Relaxed structures from a DFT study of interstitial O near the interface of amorphous HfO2 on amorphous SiO2

They can include metastable forms and reference structures, such as a clean host or a free molecule. Learned potentials proposed many of the starting structures, and made any amorphous part.

A periodic cell (Hf40O151Si35), relaxed in HSE06:
226
Lattice="11 0 0 0 11 0 0 0 24.3671" pbc="T T T"
O 7.041 3.687 0.066
Hf 8.055 7.342 0.145
Si 7.991 2.371 0.178
Hf 3.248 10.742 0.241
O 0.766 8.699 0.329
O 1.198 3.336 0.625
O 7.033 1.248 0.919
Hf 4.355 7.636 0.925
O 9.298 2.788 1.084
Hf 10.544 4.601 1.175
O 6.271 8.021 1.236
Hf 10.786 10.251 1.163
O 1.556 0.233 1.279
O 9.054 8.725 1.366
O 8.697 5.847 1.531
Hf 7.286 10.088 1.48
O 9.092 0.144 1.918
O 3.959 0.873 1.862
O 3.39 9.274 1.885
Hf 2.206 2.1 2.081
O 0.632 5.891 2.267
O 4.21 3.37 2.498
O 3.466 6.705 2.482
Hf 5.663 1.948 2.689
O 0.237 9.071 2.864
O 5.842 10.782 2.911
O 0.23 1.59 2.989
O 7.393 2.995 2.983
Hf 9.271 1.873 3.087
O 9.831 4.122 3.228
Hf 1.675 7.63 3.233
Hf 7.891 4.961 3.262
O 7.585 9.146 3.281
O 1.671 3.557 3.423
Hf 9.374 8.276 3.396
Hf 3.722 10.469 3.509
Hf 3.981 5.044 3.669
O 5.971 5.479 3.661
O 2.553 1.016 3.932
O 8.211 0.575 4.329
Hf 0.408 5.013 4.311
O 8.369 6.678 4.334
O 10.948 7.124 4.408
O 2.75 8.789 4.479
O 5.34 1.685 4.614
O 2.208 6.002 4.6
Hf 6.694 10.085 4.834
Hf 1.121 2.006 4.986
O 9.993 2.322 5.189
O 4.706 10.167 5.205
O 3.897 3.898 5.342
O 9.313 9.093 5.28
O 7.668 4.439 5.442
O 6.162 8.17 5.442
O 4.481 6.303 5.592
O 0.293 0.182 5.676
Hf 6.537 6.223 5.717
O 1.269 3.896 5.818
O 10.191 5.31 6.005
Hf 9.206 0.365 6.069
Hf 4.128 8.373 6.136
Hf 9.832 7.305 6.206
Hf 4.45 2.195 6.335
O 2.433 1.653 6.617
Hf 9.116 3.626 6.581
Hf 2.758 5.165 6.596
O 7.31 10.665 6.668
O 8.37 1.849 7.148
O 8.063 6.796 7.067
O 0.456 8.051 7.132
Hf 0.828 10.092 7.217
O 2.776 9.711 7.347
O 4.893 0.557 7.527
O 3.154 7.027 7.46
O 5.911 2.883 7.583
O 9.812 10.329 7.747
O 3.423 3.694 7.943
O 5.084 8.743 7.892
O 0.013 3.064 8.009
O 1.254 5.522 8.035
O 5.845 5.772 8.062
Hf 6.77 0.982 8.222
Hf 1.833 2.252 8.498
O 8.818 4.264 8.482
O 0.89 0.468 8.679
Hf 1.667 7.427 8.791
Hf 4.028 10.334 8.939
Hf 7.798 6.038 8.953
Hf 5.121 4.004 9.231
Hf 10.831 4.64 9.247
O 9.791 6.497 9.283
Hf 4.903 7.366 9.335
O 3.329 1.266 9.495
O 8.433 1.118 9.636
O 0.422 8.949 9.59
O 6.098 10.445 9.584
O 3.191 8.485 9.662
Hf 10.099 10.804 9.724
O 6.931 7.595 9.814
O 3.821 5.776 9.925
O 5.973 2.202 10.033
O 6.884 4.62 10.179
O 1.392 3.545 10.277
O 1.084 6.285 10.503
Hf 7.979 2.902 10.575
O 9.058 9.274 10.645
O 9.842 3.696 10.891
Hf 10.41 7.687 10.906
O 3.992 3.629 10.996
Hf 7.052 9.355 10.991
O 10.83 0.916 11.129
O 5.124 8.332 11.29
O 3.891 10.575 11.257
Hf 4.184 1.659 11.379
Hf 2.607 5.066 11.44
Hf 0.279 2.62 11.894
O 8.987 6.652 11.929
Si 4.177 9.3 12.203
O 7.334 10.88 12.174
O 2.37 1.885 12.342
O 7.845 2.422 12.434
O 0.349 7.948 12.586
O 5.421 1.561 12.886
Si 6.98 1.184 13.043
O 1.035 4.359 12.965
O 3.511 5.897 12.99
O 7.261 8.21 12.991
O 2.928 8.696 13.025
Si 8.403 7.071 13.348
O 5.207 9.736 13.411
Si 1.846 1.43 13.842
O 0.328 1.929 13.778
O 1.95 10.857 13.988
Si 0.055 7.64 14.13
O 7.73 5.878 14.194
Si 6.162 8.675 14.152
O 9.656 4.168 14.276
O 9.455 7.829 14.325
Si 0.251 4.585 14.414
Si 4.335 6.039 14.362
O 5.364 7.312 14.422
Si 2.3 9.36 14.38
O 7.383 0.931 14.585
O 5.087 4.617 14.601
O 0.424 6.167 14.628
O 2.804 2.146 14.903
O 0.974 8.661 14.961
Si 8.425 4.776 15.164
O 7.038 9.397 15.304
O 3.38 9.338 15.577
O 3.464 6.282 15.723
O 7.234 3.837 15.773
O 0.734 3.919 15.803
Si 7.641 10.871 15.75
Si 5.612 3.919 15.971
O 9.197 10.971 16.217
O 4.947 2.466 16.279
Si 3.398 2.009 16.395
O 9.183 5.458 16.417
O 0.299 1.484 16.839
O 3.083 0.534 16.948
O 6.838 0.274 17.084
Si 0.903 2.989 17.106
Si 3.34 9.957 17.065
O 5.059 4.833 17.21
Si 4.173 6.2 17.183
Si 9.992 0.714 17.424
O 2.503 2.95 17.365
O 5.258 7.365 17.461
O 4.756 9.85 17.744
Si 8.94 5.78 17.971
O 2.345 9.082 17.993
O 7.572 6.553 18.108
O 9.153 1.872 18.222
Si 6.16 10.373 18.216
O 3.045 6.467 18.311
O 0.172 3.517 18.459
O 10.134 6.696 18.534
Si 6.419 7.519 18.571
O 6.997 9.03 18.561
O 10.334 10.605 18.555
O 8.749 4.414 18.797
Si 2.59 7.86 19.04
Si 9.701 3.155 19.059
O 5.963 0.262 19.528
O 1.239 7.544 19.808
Si 10.671 7.289 19.929
O 5.937 7.088 20.059
O 3.684 8.342 20.143
Si 9.911 10.298 20.089
O 9.988 8.706 20.322
O 8.406 10.767 20.429
Si 7.012 0.517 20.705
O 9.668 2.901 20.67
O 7.206 2.101 20.808
O 10.887 0.186 21.039
O 10.399 6.183 21.086
Si 4.752 7.547 21.062
Si 8.36 2.868 21.628
O 3.964 6.292 21.7
O 7.799 4.33 21.991
O 6.341 10.986 22.063
O 5.419 8.504 22.203
O 1.499 9.427 22.159
Si 0.426 0.561 22.497
O 0.916 2.106 22.585
O 5.205 4.237 22.679
Si 10.622 6.354 22.681
O 1.934 10.705 22.691
O 2.613 4.179 22.841
O 1.166 6.925 22.818
Si 3.904 5.183 22.89
O 8.55 2.06 23.04
Si 6.116 9.724 23.01
Si 6.696 4.63 23.143
O 9.535 7.384 23.237
Si 1.619 8.329 23.418
O 6.804 6.162 23.544
Si 1.944 2.899 23.562
O 10.515 5.048 23.627
O 10.528 0.06 23.701
O 7.49 9.327 23.782
O 3.162 8.602 23.852
O 2.999 1.814 24.154
O 3.992 5.972 24.286
O 5.21 10.216 24.278

A periodic cell (Hf40O151Si35, charge -2), relaxed in HSE06:
226
Lattice="11 0 0 0 11 0 0 0 24.3671" pbc="T T T"
Si 8.065 2.443 0.151
Hf 7.769 7.349 0.24
O 0.604 9.022 0.47
O 1.121 3.463 0.557
O 7.15 1.276 0.838
O 9.321 2.91 1.09
Hf 4.141 7.738 1.093
Hf 10.551 4.805 1.184
O 4.761 9.856 1.177
O 2.054 0.212 1.433
O 6.044 7.453 1.362
O 8.645 5.874 1.519
O 8.715 8.715 1.474
Hf 0.042 10.644 1.512
O 4.231 1.247 1.628
Hf 7.268 10.263 1.572
O 9.112 0.176 2.036
Hf 2.38 2.289 1.961
O 0.596 5.966 2.381
O 2.898 8.904 2.525
O 4.147 3.511 2.599
O 3.304 6.567 2.554
O 0.25 1.445 2.798
Hf 5.662 2.147 2.868
O 7.413 3.088 2.945
O 5.917 0.112 2.985
O 0.096 9.148 2.98
Hf 3.778 10.606 2.962
Hf 9.279 1.962 3.092
O 9.781 4.21 3.239
Hf 7.872 5.054 3.252
O 1.536 3.551 3.383
Hf 9.246 8.373 3.415
O 7.436 9.304 3.429
Hf 1.589 7.705 3.467
O 5.952 5.491 3.74
O 2.75 1.212 3.774
Hf 3.962 5.165 3.779
O 8.184 0.709 4.358
Hf 0.362 4.995 4.37
O 8.215 6.776 4.362
O 10.742 7.081 4.432
O 2.128 5.986 4.749
O 5.482 1.735 4.814
O 4.427 10.023 4.809
Hf 1.236 2.011 4.886
Hf 6.472 10.286 4.872
O 10.06 2.402 5.089
O 2.084 8.689 5.199
O 9.381 9.139 5.321
O 3.896 3.918 5.426
O 0.309 0.231 5.464
O 7.649 4.481 5.457
O 6.091 8.308 5.525
O 4.438 6.395 5.585
Hf 6.511 6.362 5.674
O 1.272 3.849 5.845
Hf 9.252 0.32 6
O 10.178 5.302 6.098
Hf 9.784 7.314 6.24
Hf 4.017 8.43 6.154
Hf 4.455 2.236 6.437
Hf 9.071 3.608 6.523
O 2.459 1.621 6.56
Hf 2.723 5.138 6.661
Hf 0.98 9.872 6.741
O 7.333 10.649 6.669
O 8.436 1.799 7.114
O 8.011 6.803 7.094
O 0.401 7.947 7.247
O 2.832 9.713 7.413
O 4.92 0.498 7.491
O 3.176 6.988 7.557
O 9.948 10.211 7.594
O 5.96 2.845 7.686
O 5.064 8.722 7.911
O 0.023 2.976 8.045
O 3.425 3.62 7.987
O 1.256 5.484 8.105
O 5.794 5.721 8.127
Hf 6.825 0.93 8.196
O 0.998 0.257 8.379
Hf 1.786 2.077 8.466
O 8.81 4.203 8.455
Hf 7.771 5.959 8.945
Hf 1.669 7.403 8.861
Hf 4.037 10.316 8.973
Hf 10.82 4.567 9.231
Hf 5.109 3.969 9.282
O 9.747 6.413 9.349
Hf 4.886 7.33 9.32
O 3.341 1.229 9.523
Hf 10.279 10.642 9.521
O 8.452 1.041 9.598
O 6.127 10.411 9.571
O 3.194 8.478 9.719
O 0.444 8.887 9.713
O 6.927 7.524 9.827
O 3.798 5.744 9.96
O 5.965 2.139 10.111
O 6.904 4.543 10.2
O 1.412 3.53 10.277
Hf 7.994 2.801 10.545
O 1.071 6.276 10.569
O 9.069 9.227 10.558
O 0.06 0.942 10.769
O 9.844 3.621 10.881
Hf 10.379 7.631 10.939
Hf 7.088 9.316 10.936
O 4.011 3.594 11.048
O 5.156 8.304 11.301
O 3.931 10.554 11.288
Hf 4.253 1.628 11.4
Hf 2.584 5.013 11.427
Hf 0.308 2.54 11.804
O 9.025 6.595 12.048
Si 4.203 9.26 12.206
O 7.332 10.787 12.2
O 2.404 1.838 12.335
O 7.919 2.313 12.417
O 0.28 8.093 12.611
O 5.477 1.521 12.943
O 1.014 4.285 12.931
O 3.496 5.853 12.98
O 7.269 8.174 13.018
O 2.942 8.642 13.013
Si 7.033 1.11 13.056
Si 8.409 7.063 13.429
O 5.194 9.7 13.448
O 0.298 1.802 13.675
Si 1.834 1.371 13.8
O 1.966 10.803 13.982
Si 0.031 7.678 14.13
Si 6.162 8.639 14.161
O 9.643 4.122 14.279
Si 0.231 4.58 14.348
O 7.735 5.877 14.287
Si 4.334 5.997 14.331
O 5.356 7.271 14.416
O 9.442 7.853 14.412
Si 2.323 9.307 14.366
O 0.384 6.166 14.502
O 7.499 0.858 14.593
O 5.104 4.582 14.576
O 2.75 2.115 14.886
O 1.014 8.61 14.996
Si 8.436 4.731 15.192
O 7.04 9.347 15.329
O 3.412 9.309 15.558
O 0.777 3.984 15.745
O 3.437 6.216 15.68
O 7.234 3.792 15.785
Si 7.678 10.806 15.781
Si 5.607 3.879 15.949
O 4.921 2.431 16.243
O 9.223 10.847 16.325
Si 3.367 1.98 16.365
O 9.234 5.382 16.438
O 0.295 1.559 16.658
O 3.051 0.507 16.926
Si 0.901 3.033 17.032
Si 3.321 9.929 17.041
O 6.81 0.248 17.064
Si 4.149 6.153 17.134
O 5.048 4.794 17.184
O 2.494 2.947 17.334
Si 10.093 0.737 17.378
O 5.214 7.343 17.375
O 4.717 9.839 17.759
O 2.309 9.029 17.922
Si 8.908 5.748 17.969
O 7.519 6.496 17.988
O 9.181 1.903 18.069
Si 6.147 10.325 18.191
O 3.025 6.412 18.26
O 0.153 3.531 18.394
Si 6.384 7.473 18.481
O 6.987 8.969 18.459
O 10.061 6.66 18.594
O 10.771 10.835 18.557
O 8.693 4.385 18.788
Si 9.68 3.142 18.988
Si 2.563 7.811 18.974
O 5.983 0.141 19.556
O 1.223 7.467 19.735
O 8.598 10.963 19.772
Si 10.651 7.33 19.936
O 5.89 7.045 19.957
Si 10.087 10.407 19.976
O 3.652 8.331 20.054
O 10.055 8.816 20.138
Si 7.241 0.328 20.535
O 9.603 2.841 20.583
O 7.192 1.868 20.936
Si 4.713 7.517 20.973
O 10.326 6.413 21.218
O 10.758 0.106 21.271
Si 8.32 2.81 21.589
O 3.915 6.264 21.575
O 7.235 10.286 21.736
O 7.607 4.226 21.823
O 5.354 8.456 22.11
O 0.95 2.131 22.49
O 0.902 7.828 22.618
Si 0.421 0.593 22.669
Si 6.106 9.748 22.733
O 2.471 4.344 22.753
O 5.063 4.285 22.789
Si 10.524 6.904 22.773
Si 3.796 5.305 22.883
O 1.723 10.54 22.878
O 8.685 2.162 23.028
O 5.041 10.926 22.957
Si 6.619 4.621 23.06
O 6.821 6.159 23.336
O 9.242 7.696 23.265
Si 1.85 3.053 23.485
Si 1.52 8.98 23.555
O 10.725 5.645 23.786
O 10.624 0.431 24.032
O 3.082 8.896 23.972
O 2.964 2.062 24.113
O 6.947 9.336 24.062
O 3.776 6.201 24.199
Hf 3.607 0.03 24.283
O 7.061 3.714 24.344

A periodic cell (Hf40O151Si35, charge -1, net moment 1 μB), relaxed in HSE06:
226
Lattice="11 0 0 0 11 0 0 0 24.3671" pbc="T T T"
O 7.176 3.916 0.027
Hf 8.023 7.389 0.016
Si 8.04 2.508 0.17
O 0.659 8.594 0.421
Hf 3.294 10.631 0.407
O 1.197 3.331 0.534
O 7.043 1.386 0.846
Hf 4.491 7.281 1.001
O 9.343 2.923 1.056
Hf 10.678 4.725 1.129
O 1.43 0.381 1.17
O 8.937 5.999 1.217
Hf 10.778 10.266 1.157
O 8.932 8.863 1.258
O 6.408 6.68 1.405
Hf 7.409 10.375 1.576
O 4.593 9.28 1.757
O 9.16 0.327 1.901
O 3.978 0.814 1.948
Hf 2.245 2.133 2.048
O 2.561 9.371 2.134
O 0.66 6.014 2.313
O 4.113 3.335 2.431
Hf 7.496 5.209 2.515
O 3.399 6.694 2.506
Hf 5.65 2.057 2.812
O 7.359 3.158 2.861
O 0.037 9.104 2.908
O 6.037 0.034 3.026
O 0.258 1.796 3.032
Hf 9.298 2.111 3.11
O 9.788 4.276 3.103
Hf 1.61 7.749 3.249
O 7.456 9.109 3.158
Hf 9.24 8.186 3.306
O 1.786 3.728 3.38
Hf 3.744 10.419 3.518
O 5.769 5.256 3.632
Hf 3.702 4.935 3.667
O 2.566 1.025 3.941
O 8.079 6.497 3.939
O 8.29 0.631 4.304
Hf 0.272 5.092 4.307
O 10.771 7.168 4.43
O 2.745 8.783 4.603
O 5.345 1.892 4.721
O 2.085 6.077 4.663
Hf 6.769 10.039 4.857
Hf 1.131 2.081 4.966
O 9.946 2.467 5.185
O 9.036 8.973 5.195
O 4.777 10.177 5.196
O 3.744 3.905 5.389
Hf 6.503 6.136 5.426
O 6.151 8.157 5.411
O 0.245 0.277 5.616
O 4.447 6.297 5.6
O 1.155 3.953 5.797
O 7.406 4.409 5.875
O 10.067 5.409 6.001
Hf 9.182 0.512 6.078
Hf 4.173 8.361 6.149
Hf 9.8 7.405 6.291
Hf 4.407 2.263 6.427
Hf 9.038 3.725 6.624
Hf 2.677 5.233 6.609
O 2.381 1.673 6.652
O 7.324 10.738 6.672
O 7.986 6.832 6.99
O 0.463 8.17 7.12
Hf 0.872 10.209 7.146
O 8.361 1.917 7.207
O 2.783 9.752 7.374
O 4.878 0.571 7.534
O 3.142 7.064 7.492
O 5.849 2.893 7.713
O 9.834 10.345 7.677
O 5.079 8.763 7.935
O 3.365 3.741 7.977
O 1.178 5.612 8.025
O 0.024 3.122 8.077
O 5.729 5.786 8.242
Hf 6.744 1.016 8.252
Hf 1.815 2.301 8.542
O 8.824 4.311 8.557
O 0.869 0.503 8.664
Hf 1.64 7.504 8.796
Hf 7.722 6.06 8.866
Hf 4.014 10.357 8.953
O 9.739 6.58 9.236
Hf 5.083 4.051 9.312
Hf 10.799 4.705 9.288
Hf 4.875 7.381 9.369
O 3.32 1.294 9.528
O 0.393 8.993 9.625
O 6.094 10.475 9.596
O 8.413 1.135 9.65
O 3.16 8.529 9.696
Hf 10.092 10.815 9.683
O 6.927 7.607 9.827
O 3.739 5.817 9.982
O 5.952 2.209 10.133
O 6.882 4.622 10.211
O 1.381 3.587 10.314
O 1.016 6.317 10.503
Hf 7.965 2.922 10.613
O 9.032 9.308 10.63
O 9.832 3.715 10.936
Hf 10.369 7.715 10.897
Hf 7.038 9.37 10.983
O 10.819 0.925 11.096
O 3.964 3.655 11.071
O 5.118 8.344 11.312
O 3.907 10.599 11.289
Hf 4.209 1.678 11.41
Hf 2.559 5.091 11.458
Hf 0.269 2.616 11.891
O 8.987 6.65 11.937
Si 4.172 9.312 12.218
O 7.31 10.868 12.211
O 2.352 1.853 12.344
O 7.841 2.411 12.476
O 0.309 7.982 12.594
O 5.415 1.558 12.956
O 1.037 4.349 12.974
O 3.482 5.925 13
O 7.252 8.2 12.998
O 2.911 8.7 13.016
Si 6.976 1.173 13.086
Si 8.392 7.06 13.348
O 5.191 9.723 13.445
Si 1.82 1.401 13.833
O 0.308 1.922 13.776
O 1.889 10.829 14.009
Si 0.033 7.638 14.13
O 9.659 4.133 14.247
O 7.717 5.842 14.161
Si 6.156 8.657 14.16
Si 4.331 6.024 14.349
O 9.431 7.811 14.348
Si 0.243 4.574 14.406
O 5.369 7.286 14.434
Si 2.288 9.34 14.381
O 7.403 0.894 14.628
O 5.07 4.587 14.56
O 0.392 6.157 14.614
O 2.792 2.095 14.898
O 0.983 8.618 14.981
Si 8.405 4.72 15.107
O 7.033 9.362 15.324
O 3.405 9.332 15.547
O 7.221 3.762 15.691
O 3.462 6.241 15.714
O 0.74 3.928 15.799
Si 7.677 10.815 15.773
Si 5.607 3.862 15.909
O 4.96 2.405 16.229
O 9.253 10.859 16.195
Si 3.412 1.959 16.375
O 9.124 5.386 16.385
O 0.356 1.455 16.728
O 3.124 0.495 16.966
Si 3.396 9.918 17.048
O 6.925 0.197 17.149
Si 0.933 2.955 17.064
O 5.075 4.764 17.165
Si 4.187 6.127 17.159
O 2.531 2.922 17.337
Si 10.106 0.622 17.351
O 5.268 7.295 17.445
O 4.809 9.812 17.739
O 2.399 9.012 17.933
Si 8.897 5.626 17.951
O 9.232 1.742 18.152
O 7.531 6.376 18.179
Si 6.231 10.261 18.246
O 3.063 6.372 18.289
O 0.199 3.426 18.437
O 10.12 6.507 18.487
O 7.047 8.891 18.528
O 10.612 10.556 18.464
Si 6.413 7.407 18.578
O 8.733 4.234 18.736
Si 9.733 3.018 19.015
Si 2.588 7.779 18.972
O 6.07 0.038 19.636
O 1.202 7.482 19.655
Si 10.657 7.184 19.835
Si 10.118 10.194 19.969
O 5.875 7.011 20.052
O 3.616 8.253 20.129
O 9.945 8.604 20.128
O 8.673 10.851 20.182
O 9.685 2.75 20.62
Si 7.235 0.306 20.707
O 7.223 1.894 20.924
Si 4.67 7.439 21.044
O 0.161 10.815 21.041
O 10.436 6.175 21.075
Si 8.389 2.774 21.599
O 3.904 6.159 21.66
O 7.827 4.258 21.841
O 6.964 10.471 22.045
O 5.267 8.427 22.177
O 1.115 7.467 22.522
Si 0.553 0.2 22.564
O 1.096 1.741 22.621
O 5.284 4.181 22.603
Si 10.7 6.615 22.618
O 2.654 3.965 22.712
Si 3.903 5.011 22.818
Si 5.88 9.709 22.938
Si 6.763 4.699 22.981
O 1.817 10.152 22.99
O 8.621 2.125 23.069
O 9.468 7.533 23.091
O 6.879 6.269 23.171
O 4.783 10.71 23.483
Si 1.997 2.735 23.554
O 10.84 5.381 23.637
Si 1.663 8.556 23.556
O 10.407 10.871 23.62
O 3.187 8.434 24.098
O 3.95 5.747 24.244
O 3.08 1.825 24.321
O 6.74 9.155 24.256

A periodic cell (Hf40O150Si35), relaxed in r2SCAN:
225
Lattice="11 0 0 0 11 0 0 0 24.3671" pbc="T T T"
Si 8.239 2.257 0.001
Hf 7.936 7.223 0.104
O 0.156 9.145 0.145
Hf 3.519 10.873 0.105
O 7.423 0.938 0.347
O 1.232 3.384 0.655
O 9.394 2.744 1.021
Hf 10.546 4.574 1.138
O 2.169 7.776 1.102
O 8.826 5.772 1.232
Hf 4.484 7.333 1.154
O 8.704 8.634 1.406
O 4.367 9.381 1.5
Hf 10.978 10.569 1.49
O 6.349 6.572 1.585
Hf 7.364 10.224 1.566
O 2.001 10.902 1.698
O 4.126 1.063 1.791
O 9.092 0.129 2.11
Hf 2.265 2.11 2.091
O 0.606 5.758 2.331
O 4.001 3.399 2.562
O 7.314 2.999 2.688
Hf 7.567 5.141 2.736
O 3.617 6.62 2.72
O 0.212 1.425 2.816
O 0.074 8.969 2.818
O 5.975 0.074 2.941
Hf 5.549 2.097 2.999
Hf 9.237 1.99 3.149
Hf 1.542 7.497 3.068
O 9.614 4.179 3.158
Hf 3.651 10.415 3.246
O 7.389 9.158 3.339
Hf 9.204 8.239 3.386
O 1.502 3.466 3.478
Hf 3.855 4.981 3.842
O 5.877 5.061 3.867
O 2.702 1.111 3.951
O 8.082 6.544 4.088
O 2.713 8.798 4.119
O 8.157 0.693 4.384
Hf 0.228 4.94 4.354
O 10.718 7.047 4.369
O 2.045 5.962 4.667
O 5.47 1.812 4.904
Hf 6.577 10.17 4.871
Hf 1.188 2 5.024
O 4.578 10.179 5.026
O 10.027 2.398 5.115
O 9.223 9.071 5.259
O 6.073 8.197 5.439
O 3.698 3.802 5.457
O 0.271 0.176 5.632
Hf 6.528 6.155 5.638
O 4.438 6.258 5.6
O 1.145 3.865 5.898
O 7.51 4.409 5.97
Hf 9.187 0.32 6.059
O 10.098 5.342 6.076
Hf 4.107 8.368 6.079
Hf 9.852 7.358 6.263
Hf 4.391 2.209 6.524
O 2.36 1.607 6.71
Hf 9.118 3.605 6.682
Hf 2.629 5.164 6.654
O 7.303 10.63 6.704
O 8.028 6.894 7.023
O 0.483 8.106 7.128
O 8.411 1.792 7.176
Hf 0.863 10.154 7.215
O 2.796 9.739 7.293
O 3.059 7.06 7.402
O 4.915 0.486 7.509
O 5.879 2.84 7.749
O 9.826 10.309 7.746
O 5.055 8.703 7.855
O 3.372 3.693 8.019
O 10.983 3.057 8.116
O 1.191 5.534 8.092
O 5.781 5.779 8.128
Hf 6.789 0.956 8.25
Hf 1.801 2.261 8.602
O 8.803 4.228 8.607
O 0.892 0.453 8.734
Hf 1.656 7.446 8.82
Hf 7.763 6.035 8.87
Hf 4.024 10.328 8.936
Hf 5.104 4.029 9.314
Hf 10.786 4.653 9.336
O 9.755 6.52 9.27
Hf 4.916 7.365 9.336
O 3.365 1.265 9.502
O 0.418 8.954 9.605
O 6.097 10.415 9.585
O 8.425 1.126 9.667
O 3.187 8.502 9.655
Hf 10.087 10.803 9.731
O 6.952 7.575 9.825
O 3.765 5.804 9.924
O 5.973 2.188 10.161
O 6.865 4.64 10.222
O 1.386 3.55 10.325
Hf 7.969 2.927 10.617
O 1.045 6.299 10.55
O 9.044 9.276 10.646
Hf 10.398 7.698 10.914
O 3.99 3.636 11.049
O 9.838 3.715 10.99
Hf 7.052 9.343 11.011
O 10.823 0.914 11.142
O 5.133 8.309 11.3
O 3.921 10.575 11.274
Hf 4.253 1.652 11.412
Hf 2.591 5.07 11.453
Hf 0.28 2.605 11.934
O 9.038 6.649 11.994
Si 4.197 9.289 12.21
O 7.337 10.875 12.196
O 2.386 1.873 12.316
O 7.861 2.419 12.487
O 0.321 8.107 12.584
O 5.44 1.54 12.976
O 1.078 4.37 12.951
O 3.559 5.904 12.955
O 7.282 8.222 13.017
O 2.943 8.665 13.014
Si 7.013 1.169 13.101
Si 8.436 7.103 13.394
O 5.223 9.727 13.424
Si 1.908 1.433 13.83
O 0.376 1.908 13.807
O 2.061 10.866 14.002
Si 0.066 7.732 14.122
Si 6.177 8.675 14.183
O 9.715 4.188 14.28
O 7.771 5.911 14.25
Si 4.379 6.019 14.326
Si 0.302 4.651 14.382
O 5.391 7.3 14.44
O 9.47 7.894 14.374
Si 2.359 9.352 14.375
O 0.451 6.237 14.548
O 7.48 0.887 14.639
O 5.16 4.608 14.566
O 2.882 2.191 14.855
O 1.015 8.704 14.983
Si 8.494 4.798 15.183
O 7.043 9.38 15.36
O 3.474 9.292 15.543
O 0.856 4.002 15.748
O 3.446 6.224 15.651
O 7.306 3.86 15.804
Si 7.709 10.829 15.823
Si 5.674 3.92 15.947
O 5.04 2.446 16.246
Si 3.481 2.006 16.34
O 9.282 10.832 16.309
O 9.296 5.486 16.419
O 0.404 1.518 16.688
O 3.133 0.523 16.857
Si 1.005 3.017 17.007
Si 3.389 9.947 17.015
Si 4.129 6.158 17.121
O 6.91 0.253 17.167
O 5.064 4.822 17.174
O 2.594 2.954 17.32
Si 10.144 0.733 17.362
O 5.161 7.373 17.424
O 4.773 9.877 17.76
O 9.195 1.944 17.929
Si 8.916 5.836 17.944
O 7.46 6.454 17.935
O 2.349 9.069 17.888
O 2.964 6.402 18.215
O 0.23 3.544 18.343
Si 6.195 10.319 18.258
Si 6.369 7.456 18.494
O 7.011 8.941 18.514
O 9.967 6.846 18.61
O 10.72 10.891 18.654
Si 9.733 3.17 18.833
O 8.787 4.451 18.761
Si 2.565 7.827 18.919
O 5.968 0.07 19.671
O 1.223 7.558 19.705
O 8.538 10.932 19.897
O 5.924 7.018 19.993
Si 10.666 7.394 19.957
O 3.672 8.286 20.009
Si 10.062 10.46 20.084
O 10.122 8.877 20.34
O 9.634 2.72 20.399
Si 7.186 0.205 20.701
Si 4.676 7.442 20.946
O 10.471 6.319 21.145
O 7.189 1.744 21.188
O 10.625 0.25 21.415
Si 8.401 2.761 21.412
O 3.907 6.137 21.496
O 7.774 4.196 21.669
O 7.163 10.139 21.904
O 5.197 8.365 22.169
O 0.758 2.422 22.471
O 5.204 4.16 22.62
Si 10.679 1.241 22.687
O 9.122 2.1 22.825
O 2.629 4.188 22.844
Si 3.924 5.16 22.787
Si 10.654 6.505 22.754
Si 6.746 4.533 22.898
Si 5.993 9.581 22.862
O 1.098 7.221 23.028
O 6.876 6.07 23.233
O 9.409 7.401 23.231
O 5.067 10.807 23.282
Si 1.851 2.973 23.542
O 2.586 9.421 23.52
O 10.63 5.119 23.602
O 10.779 0.666 24.139
O 2.762 1.742 24.085
O 7.263 3.513 24.079
O 4.027 6.073 24.104
Si 1.482 8.383 24.098
O 6.677 8.978 24.238
